Tetragonal Rb2PbF2Cl2 from first principles

Rb2PbF2Cl2 was built from Cs2PbF2Cl2 (I4/mmm; itself a constructed crystal) by replacing Cs by Rb.

Our DFT code relaxed the cell in HSE06, with our DFT code's soft PAW datasets, plane waves to 420 eV, Gaussian smearing of 0.02 eV. A copy was also relaxed with r2SCAN (our DFT code), r2SCAN+rVV10+SOC (our DFT code) and the machine-learned potential SevenNet-l3i5.

Computing times, on virtual CPUs of a shared Intel Xeon server
Method | k-points | One run
HSE06 (our DFT code) | 6×6×6 | 90 s on 4 CPUs
r2SCAN (our DFT code) | 6×6×6 | 2.1 min on 1 CPU
r2SCAN+rVV10+SOC (our DFT code) | 6×6×6 | 3.1 min on 1 CPU
HSE06+BSE (VASP) | 5×5×5 | not given
SevenNet-l3i5 | n/a | 1.2 s on 1 CPU
One run is the wall time to compute the 7-atom cell from scratch, at fixed geometry with those k-points, plus any analysis of its bands, orbitals and charges, which differs between methods. The time of a method with +BSE in its name includes its semilocal bands and screening, but not the run whose gap it borrows.

A machine-learned potential finds that this structure, once disturbed, distorts and gains at least 12 meV per atom.

data_Rb2PbF2Cl2
_symmetry_space_group_name_H-M 'I4/mmm'
_symmetry_Int_Tables_number 139
_cell_length_a 4.825
_cell_length_b 4.825
_cell_length_c 17.176
_cell_angle_alpha 90
_cell_angle_beta 90
_cell_angle_gamma 90
loop_
_atom_site_label
_atom_site_fract_x
_atom_site_fract_y
_atom_site_fract_z
F1 0 0.5 0
Cl1 0 0 0.1693
Rb1 0 0 0.3623
Pb1 0 0 0

Rb has 5 Cl at 3.32 to 3.45 Å; Pb has 2 Cl at 2.91 and 4 F at 2.41 Å.

Property | HSE06 | r2SCAN | r2SCAN+rVV10+SOC | SevenNet-l3i5
Band gap (eV) | 4.50 | 3.83 | 2.83 | n/a
Formation energy (eV/atom) | −2.184 | −2.339 | −2.327 | −2.168
Volume per atom (Å³) | 28.56 | 27.75 | 26.93 | 29.28
Bulk modulus (GPa) | n/a | n/a | n/a | 22
Harmonic-mean electron mass (m_e) | n/a | 0.598 | 0.654 | n/a
Harmonic-mean hole mass (m_e) | n/a | 0.64 | 0.60 | n/a
Shear modulus (GPa) | n/a | n/a | n/a | 11
Debye temperature from elasticity (K) | n/a | n/a | n/a | 181
Highest TO phonon at Γ (cm⁻¹) | 189 | 199 | n/a | 188

In HSE06 the gap is direct. Excitons were added by the Bethe-Salpeter equation (HSE06+BSE, in VASP), on PBEsol bands moved rigidly to the gap of HSE06. In tests, such excitons' binding energies lay up to 35% above those of published calculations. The ions are held still. In a polar crystal their screening weakens the real binding, at times severalfold if it is well under 1 eV. The equation's k-mesh and limited bands can put its refractive index 5% off, or 10% near the absorption edge. HSE06's gap is often 1 to 3 eV too narrow in a wide-gap crystal, and about 1 eV in a thin film, which puts the excitons too low by as much, and an index up to 15% too high. In HSE06+BSE, the lowest direct exciton's binding energy is 0.76 eV, the lowest bright exciton's energy is 3.74 eV and the mean refractive index at 589 nm is 1.89. The binding energy counts from the smallest direct gap, and that exciton is bright.

At 0 K, HSE06 finds it unstable, with imaginary vibration at the zone centre (down to 45i cm⁻¹).